Relaxed structures from a DFT study of a vacancy of C in SiC (P63mc); 4H polytype, on the C site with 4 Si at 1.89 Å

They can include metastable forms, forms that only their symmetry keeps from distorting, and reference structures, such as a clean host or a free molecule. Many lattices were held, and may come from another functional. Learned potentials proposed many of the starting structures, and made any amorphous part.

A supercell with the defect (79 C and 80 Si atoms, charge -2), relaxed in r2SCAN:
159
Lattice="-6.1558 10.6622 0 7.6948 -2.6655 -10.0772 -12.3116 -5.3311 0" pbc="T T T"
Si -6.114 -5.369 -10.05
Si -7.686 -2.678 -10.072
Si -4.615 -2.667 -10.073
Si 4.67 -2.685 -10.054
Si -6.174 0.01 -10.073
Si -3.084 0.001 -10.074
Si 3.101 -0.013 -10.072
Si -7.7 2.686 -10.07
Si -4.625 2.671 -10.07
Si -1.538 2.657 -10.073
Si -3.07 5.328 -10.074
Si 0.012 5.315 -10.073
Si 3.066 5.319 -10.071
Si -10.636 2.586 -10.03
C -6.097 -5.375 -8.168
C -3.039 -5.255 -8.194
C -7.692 -2.661 -8.186
C -4.621 -2.65 -8.185
C 1.569 -2.666 -8.19
C 4.693 -2.695 -8.171
C -1.521 -2.638 -8.191
C -9.303 0.032 -8.219
C -6.187 0.02 -8.191
C -3.093 -0.002 -8.186
C 0.011 -0.002 -8.191
C 3.111 -0.017 -8.184
C -1.56 2.638 -8.186
C 1.541 2.642 -8.191
C -7.766 2.716 -8.216
C -4.649 2.668 -8.183
C -3.078 5.322 -8.186
C -0.037 5.257 -8.192
C -6.146 5.351 -8.193
Si -9.769 2.096 -7.781
Si -6.144 -3.57 -7.555
Si -3.068 -3.524 -7.563
Si 0.014 -3.543 -7.565
Si -4.647 -0.874 -7.559
Si -1.537 -0.875 -7.562
Si 1.559 -0.891 -7.562
Si 4.67 -0.918 -7.551
Si -7.758 -0.831 -7.576
Si -6.253 1.807 -7.575
Si -3.107 1.771 -7.557
Si -0.002 1.772 -7.563
Si 3.087 1.77 -7.564
Si -4.627 4.447 -7.561
Si -1.551 4.414 -7.558
Si 1.534 4.441 -7.581
Si -7.703 4.458 -7.58
Si -3.033 7.099 -7.555
Si -4.479 -6.282 -7.494
Si 0.124 7.022 -7.495
C -7.685 -6.224 -5.656
C -9.237 -3.552 -5.669
C -6.167 -3.538 -5.66
C -3.083 -3.536 -5.666
C -10.79 -0.883 -5.678
C -7.721 -0.863 -5.675
C -4.631 -0.876 -5.661
C -1.542 -0.881 -5.667
C 1.543 -0.888 -5.67
C -9.305 1.823 -5.696
C -6.189 1.792 -5.673
C -3.094 1.776 -5.659
C -0.005 1.777 -5.668
C -4.626 4.445 -5.663
C -1.55 4.429 -5.658
C -7.708 4.463 -5.673
C -6.158 7.114 -5.669
C -3.081 7.103 -5.663
C -12.348 1.758 -5.593
C -10.779 4.487 -5.595
Si -7.707 -2.641 -5.052
Si -6.18 0.018 -5.052
Si -9.266 0.059 -5.087
Si -7.759 2.672 -5.084
Si 1.536 2.681 -5.054
Si -9.223 -5.332 -5.047
Si -6.155 -5.313 -5.024
Si -4.624 -2.656 -5.041
Si -1.543 -2.662 -5.047
Si -3.083 0.002 -5.035
Si 0.003 0.002 -5.044
Si -10.793 2.68 -5.021
Si -4.641 2.665 -5.046
Si -1.545 2.657 -5.033
Si -9.239 5.349 -5.025
Si -6.168 5.332 -5.046
Si -3.08 5.325 -5.038
Si -0.013 5.326 -5.023
Si -4.613 7.994 -5.047
Si -1.546 7.988 -5.02
C -9.227 -5.331 -3.166
C -10.772 -2.655 -3.17
C -7.698 -2.654 -3.16
C -9.241 0.014 -3.168
C -6.156 0.007 -3.155
C 0.014 -0.009 -3.163
C -7.704 2.673 -3.166
C -4.616 2.661 -3.15
C -6.155 5.329 -3.155
C -7.698 7.991 -3.166
C -4.609 7.988 -3.166
C -4.618 -2.663 -3.149
C -12.314 -0.01 -3.133
C -3.066 -0.005 -3.142
C -1.533 2.649 -3.14
C -13.86 2.67 -3.132
C -10.788 2.676 -3.122
C -12.319 5.34 -3.135
C -9.229 5.338 -3.135
C -3.073 5.321 -3.149
Si -10.758 -4.432 -2.541
Si -7.698 -4.433 -2.518
Si -12.307 -1.783 -2.511
Si -9.235 -1.761 -2.533
Si -6.157 -1.772 -2.524
Si -3.072 -1.783 -2.517
Si -13.85 0.888 -2.512
Si -10.775 0.894 -2.517
Si -7.7 0.898 -2.533
Si -4.607 0.883 -2.515
Si -1.51 0.868 -2.493
Si -6.16 3.548 -2.528
Si -3.069 3.541 -2.51
Si -15.395 3.559 -2.513
Si -12.32 3.561 -2.504
Si -9.238 3.554 -2.517
Si -10.774 6.22 -2.513
Si -7.69 6.217 -2.514
Si -4.612 6.212 -2.521
Si -6.152 8.868 -2.538
C -10.731 -4.415 -0.685
C -6.151 8.831 -0.683
C -12.3 -1.78 -0.619
C -9.223 -1.764 -0.635
C -6.145 -1.776 -0.628
C -1.473 0.848 -0.584
C -13.848 0.89 -0.619
C -10.769 0.889 -0.619
C -7.68 0.89 -0.631
C -4.583 0.874 -0.617
C -9.231 3.548 -0.619
C -6.141 3.54 -0.627
C -3.047 3.531 -0.613
C -15.4 3.562 -0.625
C -12.319 3.558 -0.612
C -13.842 6.229 -0.632
C -10.769 6.216 -0.617
C -7.689 6.202 -0.622
C -4.603 6.197 -0.635
C -9.222 8.872 -0.623
Si -10.758 -2.663 0
Si -7.69 -2.66 -0.003
Si -9.224 0.006 -0.002
Si -6.136 -0.001 -0.002
Si -7.686 2.662 -0.002
Si -6.144 5.319 0
